Relaxed structures from a DFT study of an O vacancy near the interface of amorphous HfO2 on amorphous InGaZn4O7

They can include metastable forms and reference structures, such as a clean host or a free molecule. Learned potentials proposed many of the starting structures, and made any amorphous part.

A periodic cell (Ga11Hf40In11O156Zn44), relaxed in r2SCAN:
262
Lattice="11 0 0 0 11 0 0 0 26.5684" pbc="T T T"
O 4.385 8.591 0.127
O 10.934 7.096 0.548
O 2.947 6.452 0.652
In 1.455 2.502 0.848
O 6.761 8.949 0.92
O 9.707 9.475 0.874
Zn 7.334 7.092 1.119
Zn 0.137 10.772 1.056
O 6.169 5.532 1.312
Zn 5.891 1.776 1.438
O 1.867 9.955 1.41
O 1.267 4.465 1.478
Zn 2.863 8.35 1.452
O 5.162 10.96 1.511
In 7.978 10.492 1.591
O 10.845 1.557 2.025
Zn 4.422 6.003 1.974
Zn 3.316 0.045 2.14
Zn 10.158 7.909 2.184
O 7.795 1.43 2.296
O 2.617 1.844 2.47
Zn 5.526 9.125 2.518
O 5.387 3.231 2.573
O 8.887 4.117 2.684
Zn 6.911 4.355 2.706
Ga 9.287 2.352 2.778
O 8.414 7.247 2.785
O 4.221 7.787 2.876
Zn 1.463 5.17 3.221
O 3.446 5.402 3.601
O 7.033 9.95 3.581
Zn 0.977 1.831 3.714
In 3.729 3.199 3.741
O 0.107 6.509 3.651
O 10.252 9.174 3.911
O 3.975 10.58 3.997
In 9.031 5.708 4.128
Zn 5.771 0.216 4.405
O 1.71 3.514 4.434
O 9.951 1.877 4.517
Zn 8.2 8.703 4.475
O 7.075 4.885 4.627
Ga 3.594 7.022 4.624
O 2.182 8.361 4.56
Zn 10.137 10.941 4.722
Ga 0.4 7.957 4.771
O 5.029 2.059 5.037
O 1.263 0.298 5.088
Ga 2.734 10.032 5.17
Zn 6.365 3.364 5.491
O 8.272 7.201 5.674
O 5.039 7.386 5.71
Zn 1.046 4.693 5.905
O 10.043 4.963 5.866
Zn 9.561 3.067 6.112
Zn 6.514 6.152 6.1
O 8.871 10.39 6.09
O 2.384 6.098 6.208
O 5.985 10.834 6.399
Ga 1.187 1.36 6.636
O 0.098 7.95 6.582
O 7.765 2.422 6.733
Zn 4.682 1.32 6.784
Zn 5.305 8.958 6.826
Ga 7.669 0.502 6.932
O 0.469 3.01 6.926
O 5.343 4.501 6.886
O 3.272 9.495 6.891
In 9.462 6.584 7.329
O 2.856 1.134 7.386
Zn 10.189 9.586 7.353
Zn 3.713 5.338 7.467
Zn 2.006 7.695 7.549
O 0.07 0.333 7.69
O 7.616 5.554 7.973
In 6.578 3.684 8.438
O 6.259 8.349 8.424
O 5.226 2.042 8.524
Ga 2.68 10.483 8.486
O 7.684 0.284 8.746
Zn 0.646 3.916 8.713
O 10.689 5.599 8.734
O 9.368 8.42 8.73
O 3.483 6.899 8.755
O 2.598 4.18 8.914
O 1.451 9.132 8.851
Zn 3.316 2.397 9.219
Ga 0.241 0.968 9.424
Zn 5.756 0.555 9.627
In 6.742 6.511 9.614
O 4.196 10.275 9.633
Zn 4.552 8.33 9.675
O 2.043 0.831 9.81
O 10.661 2.636 9.807
In 7.692 9.379 9.821
O 5.357 4.949 10.072
In 10.897 8.977 10.269
Zn 8.3 1.39 10.42
O 7.385 3.152 10.416
In 3.292 5.58 10.445
O 10.089 10.939 10.367
Ga 10.303 5.949 10.475
O 8.455 6.13 10.876
O 6.258 8.073 10.946
O 0.544 7.17 11.049
O 6.936 0.051 11.11
O 4.059 2.16 11.061
Zn 5.588 3.394 11.384
In 3.337 0.08 11.547
O 3.741 7.415 11.521
O 8.991 8.908 11.497
Zn 8.454 4.294 11.647
O 10.486 4.598 11.738
Zn 10.791 2.662 11.761
O 1.575 9.945 11.961
Zn 2.031 8.078 12.101
O 2.47 4.783 12.217
Zn 9.457 10.67 12.245
O 9.115 1.642 12.313
Zn 2.805 2.83 12.446
Zn 8.262 7.428 12.508
Ga 5.174 8.035 12.571
O 4.759 9.846 12.623
O 1.062 1.931 12.972
Zn 6.452 10.807 12.959
Zn 0.709 5.45 13.055
O 5.168 3.904 13.228
O 6.506 7.012 13.404
O 3.707 1.008 13.492
O 8.189 4.133 13.57
O 1.44 7.196 13.717
Zn 1.064 10.899 13.694
O 6.609 1.579 13.875
Ga 8.312 2.3 13.892
O 9.496 6.722 13.889
O 10.224 9.992 13.878
Zn 6.436 5.099 13.959
Zn 3.441 5.151 14.149
Zn 10.759 8.125 14.302
O 7.206 9.549 14.28
O 2.937 3.226 14.49
O 10.957 4.327 14.626
Zn 4.102 10.302 14.587
Hf 4.836 2.237 14.678
O 4.532 8.213 14.658
O 2.218 9.688 14.879
Hf 1.095 2.691 14.991
O 9.387 1.568 15.21
Hf 9.272 5.278 15.3
Hf 2.614 7.726 15.359
Hf 8.78 10.293 15.385
Hf 6.531 7.844 15.498
O 1.038 0.827 15.569
O 7.239 5.895 15.618
O 4.794 0.656 16.025
O 5.063 3.752 16.087
O 0.687 7.815 16.125
O 8.48 8.342 16.14
O 8.187 3.761 16.22
O 7.578 0.433 16.551
O 10.33 9.934 16.58
O 1.789 3.324 16.826
Hf 1.363 10.264 16.869
O 5.259 6.51 16.958
O 5.878 9.05 17.01
O 9.793 5.996 17.12
Hf 8.743 2.072 17.218
Hf 3.397 4.566 17.203
O 2.923 8.757 17.155
Hf 6.599 4.696 17.362
Hf 10.153 7.988 17.46
Hf 5.86 0.035 17.661
O 1.963 0.697 18.079
O 10.229 3.482 18.075
O 2.915 6.203 18.25
Hf 4.454 7.891 18.177
O 10.162 0.985 18.272
O 7.232 2.842 18.32
Hf 0.894 2.281 18.519
O 4.88 4.257 18.543
O 0.398 9.347 18.621
O 7.657 5.798 18.729
O 8.794 8.634 18.919
O 7.482 0.254 19.019
O 4.72 9.858 18.952
O 5.083 1.47 19.21
O 2.333 3.78 19.201
Hf 9.548 5.099 19.174
O 0.256 6.802 19.293
Hf 9.348 10.584 19.567
O 5.626 7.394 19.817
Hf 4.181 3.191 20.125
Hf 1.811 5.641 20.088
Hf 7.198 1.967 20.314
Hf 7.656 7.674 20.284
O 8.637 3.621 20.376
Hf 1.071 8.752 20.374
O 0.631 1.977 20.517
O 2.749 7.533 20.573
O 2.388 10.286 20.57
Hf 4.349 10.939 20.55
O 10.942 4.646 20.72
O 8.979 1.107 20.835
O 8.965 6.378 20.929
O 10.868 10.319 21.043
O 5.892 3.39 21.118
O 3.328 1.634 21.204
O 3.554 4.975 21.189
O 8.337 9.496 21.278
O 6.151 0.495 21.429
Hf 10.004 2.725 21.565
Hf 4.684 7.343 21.66
Hf 1.572 0.687 21.855
O 4.701 9.411 21.88
O 10.944 7.961 22.055
O 6.7 7.956 22.151
O 1.39 5.92 22.301
Hf 10.197 5.881 22.476
O 5.732 5.853 22.634
O 7.85 2.513 22.665
Hf 6.582 10.014 22.714
Hf 9.878 9.841 22.847
O 10.825 1.133 22.939
O 1.726 3.232 22.953
Hf 6.539 4.043 22.983
O 1.618 9.702 23.015
Hf 2.945 4.66 23.145
O 10.292 3.927 23.195
O 3.553 7.259 23.35
O 8.263 5.464 23.441
Hf 1.523 7.687 23.466
O 4.612 3.459 23.628
O 8.275 10.863 23.55
O 2.336 0.972 23.8
O 8.826 8.24 23.773
Hf 7.093 7.055 24.095
O 5.72 0.57 24.227
Hf 0.535 2.443 24.488
O 10.938 6.699 24.471
O 6.044 8.865 24.499
Hf 7.75 1.478 24.655
O 10.762 9.656 24.742
Hf 4.055 1.863 24.856
Zn 9.134 4.114 24.9
O 2.436 5.661 24.852
O 7.177 3.552 24.976
Hf 1.829 10.407 25.032
O 9.538 2.073 25.1
O 5.583 6.083 25.245
O 2.131 8.382 25.285
Hf 3.898 7.137 25.471
O 2.393 2.895 25.589
Hf 9.832 8.081 25.647
O 10.98 4.085 25.735
O 3.66 0.004 25.76
O 8.167 6.989 25.91
O 0.8 0.87 26.054
Hf 5.555 10.159 26.066
O 7.29 0.351 26.308
Zn 5.903 4.377 26.275
O 5.109 2.576 26.375
Hf 1.081 5.627 26.41

A periodic cell (Ga11Hf40In11O156Zn44, charge +2), relaxed in r2SCAN:
262
Lattice="11 0 0 0 11 0 0 0 26.5684" pbc="T T T"
O 4.357 8.591 0.152
O 10.896 7.128 0.593
O 2.903 6.488 0.664
In 1.539 2.525 0.799
O 9.694 9.521 0.896
O 6.731 8.97 0.961
Zn 0.157 10.799 1.047
Zn 7.308 7.117 1.156
O 6.151 5.545 1.323
Zn 5.896 1.795 1.44
O 1.313 4.465 1.463
Zn 2.827 8.369 1.478
O 5.162 10.98 1.548
O 1.821 9.957 1.579
In 7.96 10.517 1.604
O 10.896 1.602 1.976
Zn 4.406 6.042 1.961
Zn 3.316 0.051 2.154
Zn 10.143 7.966 2.207
O 7.821 1.462 2.273
O 2.656 1.87 2.441
Zn 5.513 9.158 2.578
Ga 9.327 2.377 2.712
O 5.469 3.209 2.655
O 8.927 4.146 2.674
Zn 6.955 4.385 2.692
O 8.41 7.263 2.817
O 4.217 7.8 2.895
Zn 1.483 5.165 3.21
O 3.467 5.399 3.591
O 7.05 9.976 3.613
Zn 1 1.839 3.678
In 3.749 3.21 3.725
O 0.13 6.496 3.668
O 10.261 9.166 3.925
O 4.016 10.578 4.008
In 9.076 5.715 4.135
Zn 5.793 0.253 4.42
O 1.732 3.512 4.425
O 9.97 1.87 4.457
Zn 8.201 8.688 4.473
O 7.125 4.894 4.634
Ga 3.616 7.011 4.622
O 2.203 8.353 4.609
Zn 10.148 10.947 4.683
Ga 0.417 7.955 4.766
O 1.299 0.303 5.074
O 5.02 2.068 5.076
Ga 2.757 10.037 5.154
Zn 6.353 3.381 5.428
O 8.305 7.202 5.709
O 5.053 7.383 5.726
Zn 1.093 4.678 5.898
O 10.084 4.962 5.897
Zn 9.581 3.05 6.02
Zn 6.557 6.176 6.078
O 8.915 10.402 6.088
O 2.44 6.085 6.195
O 6.003 10.83 6.425
Ga 1.226 1.318 6.636
O 0.133 7.946 6.588
O 7.799 2.405 6.708
Zn 4.707 1.323 6.816
Zn 5.349 8.958 6.817
Ga 7.698 0.482 6.93
O 0.446 2.944 6.862
O 5.448 4.547 6.925
O 3.28 9.515 6.899
In 9.52 6.565 7.349
Zn 10.188 9.566 7.338
O 2.886 1.162 7.445
Zn 3.784 5.338 7.445
Zn 2.067 7.781 7.408
O 0.17 0.25 7.718
O 7.744 5.514 8.07
In 6.772 3.615 8.338
O 6.294 8.285 8.418
O 5.305 2.068 8.536
Ga 2.707 10.483 8.515
Zn 0.511 3.794 8.621
O 7.732 0.232 8.741
O 3.456 6.937 8.726
O 9.428 8.385 8.749
O 2.493 4.17 8.759
O 10.836 5.613 8.798
O 1.546 9.078 8.913
Zn 3.341 2.46 9.194
Ga 0.272 0.909 9.442
Zn 5.811 0.516 9.585
In 6.726 6.457 9.651
Zn 4.604 8.294 9.652
O 4.236 10.249 9.657
O 10.6 2.558 9.794
In 7.735 9.327 9.838
O 2.062 0.805 9.857
In 2.35 5.834 10.084
O 5.366 5 10.283
In 10.967 8.93 10.261
Zn 8.395 1.32 10.426
O 7.5 3.101 10.353
O 10.139 10.882 10.407
Ga 10.271 5.92 10.513
O 8.467 6.121 10.907
O 6.217 8.113 10.949
O 4.071 2.15 10.998
O 0.734 7.053 10.967
O 6.976 0.018 11.101
Zn 5.696 3.195 11.172
In 3.373 0.094 11.534
O 9.1 8.834 11.5
Zn 10.794 2.636 11.75
Zn 8.456 4.264 11.653
O 10.518 4.576 11.746
O 3.788 7.261 11.687
O 2.424 4.738 11.912
Zn 4.33 5.385 12.006
O 1.642 9.892 12.036
Zn 2.124 8.069 12.287
Zn 9.536 10.597 12.303
O 9.177 1.569 12.354
Zn 2.809 2.859 12.427
Zn 8.316 7.414 12.548
Ga 5.217 8.097 12.649
O 4.763 9.902 12.766
O 1.112 2.001 12.957
O 5.223 3.966 13.002
Zn 6.535 10.829 12.963
Zn 0.828 5.326 13.113
O 3.695 1.16 13.396
O 6.572 6.992 13.362
O 8.222 4.115 13.56
O 6.676 1.635 13.812
O 1.54 7.052 13.8
Zn 1.149 10.745 13.775
Ga 8.409 2.295 13.923
O 9.556 6.71 13.884
Zn 6.488 5.047 13.999
O 10.267 9.932 13.966
O 7.293 9.552 14.235
Zn 10.817 8.047 14.364
Hf 4.886 2.367 14.518
O 0.008 4.335 14.623
O 4.552 7.918 14.609
Zn 4.087 10.502 14.626
O 2.937 3.274 14.783
Hf 0.958 2.562 14.981
O 2.411 9.668 15.002
O 9.622 1.797 15.245
Hf 9.32 5.267 15.299
Hf 6.583 7.847 15.443
O 1.061 0.675 15.519
Hf 2.684 7.614 15.464
Hf 8.831 10.239 15.47
O 7.296 5.925 15.559
O 5.245 3.89 15.857
O 4.792 0.905 15.959
O 0.692 8.019 16.138
O 8.18 3.831 16.244
O 8.511 8.354 16.173
O 7.647 0.581 16.44
O 2.796 5.879 16.399
Hf 3.3 4.113 16.752
O 5.917 9.362 16.806
O 10.287 10.001 16.801
O 1.544 3.085 16.857
Hf 1.371 10.184 16.911
O 5.58 6.778 17.029
O 9.793 6.02 17.086
Hf 8.758 2.179 17.25
Hf 6.56 4.824 17.336
O 2.99 8.628 17.292
Hf 10.197 7.954 17.55
Hf 5.914 0.337 17.598
O 1.892 0.645 18.137
Hf 4.77 8.264 18.072
O 10.17 3.524 18.167
O 7.151 2.888 18.273
O 4.684 4.346 18.311
O 10.116 1.038 18.353
Hf 0.808 2.244 18.605
O 0.562 9.159 18.682
O 7.646 5.841 18.75
O 4.846 10.119 18.897
O 7.469 0.36 18.967
O 8.817 8.649 18.969
O 5.067 1.634 19.185
O 2.166 3.924 19.222
Hf 9.499 5.132 19.215
O 0.171 6.574 19.237
Hf 9.27 10.632 19.613
O 5.588 7.529 19.819
Hf 4.108 3.368 20.037
Hf 7.122 2.062 20.299
Hf 7.628 7.721 20.334
O 8.545 3.637 20.404
Hf 1.55 5.528 20.385
Hf 4.33 0.103 20.539
Hf 1.14 8.855 20.511
O 0.486 2.039 20.598
O 2.633 7.407 20.624
O 2.399 10.389 20.655
O 8.868 1.131 20.892
O 10.759 4.658 20.916
O 8.869 6.399 21.014
O 10.802 10.355 21.047
O 3.249 1.791 21.066
O 5.823 3.503 21.081
O 3.402 4.883 21.329
O 8.252 9.547 21.286
O 6.091 0.601 21.447
Hf 9.848 2.753 21.665
Hf 4.614 7.393 21.672
O 4.682 9.476 21.799
Hf 1.532 0.842 21.89
O 10.941 7.887 22.047
O 6.644 7.998 22.191
O 1.294 5.8 22.475
O 5.665 5.898 22.615
Hf 10.029 5.937 22.629
O 7.782 2.564 22.702
Hf 6.527 10.056 22.696
O 1.553 3.033 22.891
Hf 9.878 9.857 22.884
O 10.777 1.078 23.048
Hf 6.439 4.084 22.995
O 1.455 9.652 22.982
O 10.171 3.933 23.326
Hf 2.783 4.457 23.263
O 3.529 7.405 23.379
O 8.152 5.469 23.514
Hf 1.485 7.634 23.509
O 4.553 3.432 23.636
O 8.236 10.855 23.575
O 2.546 0.836 23.693
O 8.857 8.176 23.744
Hf 7.029 7.107 24.12
O 5.676 0.602 24.247
O 6.025 8.924 24.512
Hf 0.356 2.476 24.561
O 10.897 6.707 24.561
Hf 7.68 1.474 24.672
O 10.704 9.699 24.794
Hf 4.054 1.815 24.876
O 2.391 5.705 24.855
O 7.083 3.543 25.011
Zn 9.011 4.13 25.025
Hf 1.803 10.416 24.953
O 9.441 2.073 25.224
O 5.536 6.097 25.245
O 2.079 8.422 25.307
O 2.319 2.964 25.415
Hf 3.859 7.161 25.477
Hf 9.795 8.116 25.694
O 3.602 0.011 25.841
O 10.89 4.12 25.815
O 8.111 7.058 25.932
O 0.83 0.9 26.02
Hf 5.511 10.16 26.119
O 7.226 0.375 26.331
Zn 5.833 4.389 26.302
O 4.985 2.613 26.446
Hf 1.033 5.665 26.435

A periodic cell (Ga11Hf40In11O156Zn44), relaxed in r2SCAN:
262
Lattice="11 0 0 0 11 0 0 0 26.5684" pbc="T T T"
O 4.344 8.598 0.14
O 10.886 7.134 0.581
O 2.896 6.482 0.664
In 1.539 2.528 0.807
O 9.688 9.529 0.882
O 6.717 8.988 0.957
Zn 0.143 10.813 1.076
Zn 7.307 7.137 1.17
O 6.152 5.568 1.292
Zn 5.872 1.809 1.462
O 1.303 4.469 1.458
Zn 2.841 8.37 1.521
O 1.841 9.973 1.475
O 5.153 10.998 1.537
In 7.962 10.522 1.621
O 10.882 1.612 1.965
Zn 4.413 6.016 1.981
Zn 3.306 0.055 2.176
Zn 10.155 7.969 2.223
O 7.8 1.48 2.266
O 2.653 1.875 2.439
O 5.39 3.291 2.549
O 8.914 4.159 2.62
Zn 5.521 9.158 2.621
Ga 9.313 2.392 2.729
Zn 6.937 4.386 2.681
O 8.411 7.283 2.788
O 4.229 7.793 2.869
Zn 1.464 5.173 3.22
O 3.447 5.414 3.593
O 0.125 6.529 3.62
O 7.064 9.985 3.597
Zn 0.991 1.857 3.685
In 3.75 3.23 3.752
O 10.287 9.185 3.901
O 4.036 10.552 3.992
In 9.063 5.727 4.107
Zn 5.816 0.29 4.388
O 1.722 3.53 4.413
O 9.979 1.893 4.459
O 2.212 8.36 4.536
Zn 8.236 8.744 4.522
O 7.116 4.899 4.591
Ga 3.612 7.014 4.638
Zn 10.188 10.963 4.693
Ga 0.433 7.962 4.758
O 5.059 2.079 5.013
O 1.31 0.31 5.057
Ga 2.768 10.026 5.157
Zn 6.414 3.378 5.466
O 8.321 7.206 5.669
O 5.099 7.395 5.657
O 10.102 4.97 5.835
Zn 1.095 4.692 5.905
Zn 9.611 3.075 6.071
Zn 6.57 6.158 6.082
O 8.927 10.376 6.059
O 2.452 6.101 6.216
O 6.044 10.86 6.376
Ga 1.234 1.35 6.621
O 0.154 7.941 6.571
O 7.822 2.418 6.693
Zn 5.417 8.989 6.692
Zn 4.721 1.333 6.763
Ga 7.738 0.506 6.902
O 0.498 2.991 6.906
O 5.425 4.521 6.873
O 3.324 9.473 6.869
In 9.534 6.56 7.311
Zn 10.231 9.569 7.325
O 2.901 1.124 7.389
Zn 3.765 5.285 7.455
Zn 2.044 7.668 7.536
O 0.167 0.278 7.694
O 7.733 5.5 7.953
O 6.418 8.329 8.286
In 6.704 3.625 8.376
O 5.289 2.035 8.5
Ga 2.726 10.455 8.451
O 7.788 0.277 8.72
Zn 0.692 3.885 8.687
O 10.792 5.602 8.737
O 9.457 8.4 8.73
O 3.535 6.885 8.81
O 2.656 4.14 8.865
O 1.555 9.07 8.883
Zn 3.375 2.356 9.189
Zn 4.695 8.347 9.336
Ga 0.312 0.919 9.424
Zn 5.841 0.532 9.554
In 6.805 6.446 9.555
O 4.28 10.246 9.572
O 2.113 0.764 9.833
O 10.74 2.593 9.804
In 7.764 9.346 9.759
O 5.405 4.915 10.058
In 10.968 8.912 10.249
Zn 8.368 1.34 10.428
O 7.448 3.1 10.418
In 3.341 5.495 10.411
O 10.206 10.883 10.416
Ga 10.365 5.91 10.47
O 6.107 8.023 10.786
O 8.504 6.131 10.871
O 4.107 2.124 11.043
O 0.589 7.129 11.131
O 6.977 10.991 11.063
Zn 5.627 3.346 11.287
O 9.001 8.897 11.502
In 3.44 10.978 11.478
Zn 8.484 4.269 11.602
Zn 10.842 2.627 11.741
O 10.488 4.554 11.74
O 2.361 4.583 12.148
O 3.787 6.88 12.148
O 1.73 9.83 12.066
Zn 2.109 7.952 12.18
O 9.205 1.57 12.334
Zn 9.566 10.604 12.284
Zn 2.776 2.673 12.407
Ga 5.265 7.97 12.448
Zn 8.383 7.388 12.495
O 4.823 9.753 12.662
Zn 6.573 10.73 12.904
O 1.07 1.885 13.028
Zn 0.669 5.414 13.081
O 5.156 3.984 13.166
O 3.717 0.975 13.398
O 6.599 7.069 13.38
Zn 3.616 5.278 13.496
O 8.246 4.122 13.556
O 6.718 1.569 13.774
O 1.489 7.102 13.826
Zn 1.216 10.786 13.755
Ga 8.425 2.295 13.873
Zn 6.545 5.1 13.868
O 9.563 6.714 13.898
O 10.296 9.967 13.981
Zn 10.825 8.088 14.349
O 7.295 9.591 14.31
Hf 4.923 2.174 14.492
Zn 4.206 10.247 14.587
O 2.966 3.101 14.75
O 0.004 4.342 14.669
O 4.604 8.208 14.864
Hf 0.927 2.551 15.002
O 2.377 9.704 15.077
O 9.614 1.82 15.24
Hf 9.308 5.276 15.303
O 3.232 5.715 15.455
O 7.254 5.908 15.535
Hf 2.676 7.692 15.469
Hf 6.612 7.877 15.455
Hf 8.857 10.259 15.471
O 1.012 0.699 15.604
O 4.842 0.719 15.925
O 5.276 3.615 15.945
O 0.705 7.973 16.186
O 8.565 8.348 16.162
O 8.18 3.854 16.269
O 7.678 0.583 16.478
Hf 3.394 4.113 16.564
O 10.299 9.998 16.833
O 1.62 3.18 16.864
Hf 1.35 10.209 16.949
O 5.558 6.712 17.042
O 6.083 9.317 16.965
O 9.771 6.023 17.103
Hf 8.761 2.193 17.24
Hf 6.553 4.81 17.313
O 2.978 8.399 17.374
Hf 5.922 0.318 17.617
Hf 10.2 7.952 17.568
Hf 4.82 8.232 18.088
O 1.888 0.674 18.166
O 10.187 3.542 18.152
O 7.137 2.847 18.271
O 4.564 4.4 18.269
O 10.101 1.058 18.364
Hf 0.817 2.291 18.61
O 7.624 5.782 18.732
O 0.568 9.169 18.71
O 4.71 10.141 18.845
O 7.433 0.309 19.023
O 8.825 8.649 18.993
O 5.048 1.652 19.183
Hf 9.482 5.134 19.214
O 0.168 6.568 19.238
O 2.082 3.911 19.344
Hf 9.267 10.648 19.619
O 5.602 7.541 19.837
Hf 4.073 3.388 20.022
Hf 7.098 2.064 20.3
O 8.536 3.631 20.381
Hf 1.518 5.536 20.436
Hf 7.629 7.764 20.377
Hf 4.3 0.118 20.521
Hf 1.132 8.868 20.543
O 0.447 2.038 20.592
O 2.618 7.418 20.673
O 2.377 10.41 20.681
O 8.848 1.137 20.898
O 10.719 4.675 20.94
O 8.843 6.407 21.012
O 3.228 1.809 21.06
O 5.8 3.524 21.059
O 10.784 10.362 21.065
O 8.243 9.562 21.304
O 6.055 0.618 21.447
O 3.395 4.897 21.351
Hf 9.821 2.764 21.673
Hf 4.594 7.402 21.687
O 4.668 9.489 21.784
Hf 1.507 0.866 21.896
O 10.935 7.872 22.041
O 6.626 8.025 22.213
O 1.276 5.784 22.505
O 5.66 5.91 22.595
Hf 10.002 5.949 22.647
O 7.761 2.584 22.682
Hf 6.497 10.086 22.714
O 1.525 3.027 22.879
Hf 9.861 9.874 22.904
O 10.75 1.09 23.05
Hf 6.421 4.099 22.986
O 1.431 9.642 22.996
O 10.144 3.943 23.334
Hf 2.765 4.44 23.283
O 3.528 7.42 23.395
O 8.131 5.489 23.51
Hf 1.478 7.627 23.517
O 4.545 3.431 23.62
O 8.221 10.88 23.572
O 2.516 0.831 23.696
O 8.853 8.189 23.742
Hf 7.014 7.127 24.133
O 5.671 0.609 24.222
O 6.027 8.947 24.517
Hf 0.343 2.477 24.569
O 10.877 6.718 24.557
Hf 7.658 1.486 24.69
O 10.685 9.72 24.806
Hf 4.045 1.808 24.864
O 2.377 5.707 24.853
O 7.082 3.562 25.001
Zn 9.004 4.138 25.04
Hf 1.792 10.412 24.979
O 9.426 2.08 25.222
O 5.521 6.098 25.222
O 2.056 8.412 25.313
O 2.321 2.979 25.392
Hf 3.845 7.157 25.497
Hf 9.784 8.133 25.71
O 3.602 0.013 25.822
O 10.885 4.126 25.806
O 8.098 7.077 25.927
O 0.822 0.919 26.011
Hf 5.507 10.164 26.147
O 7.237 0.37 26.32
Zn 5.835 4.388 26.316
O 5.009 2.593 26.401
Hf 1.028 5.672 26.448
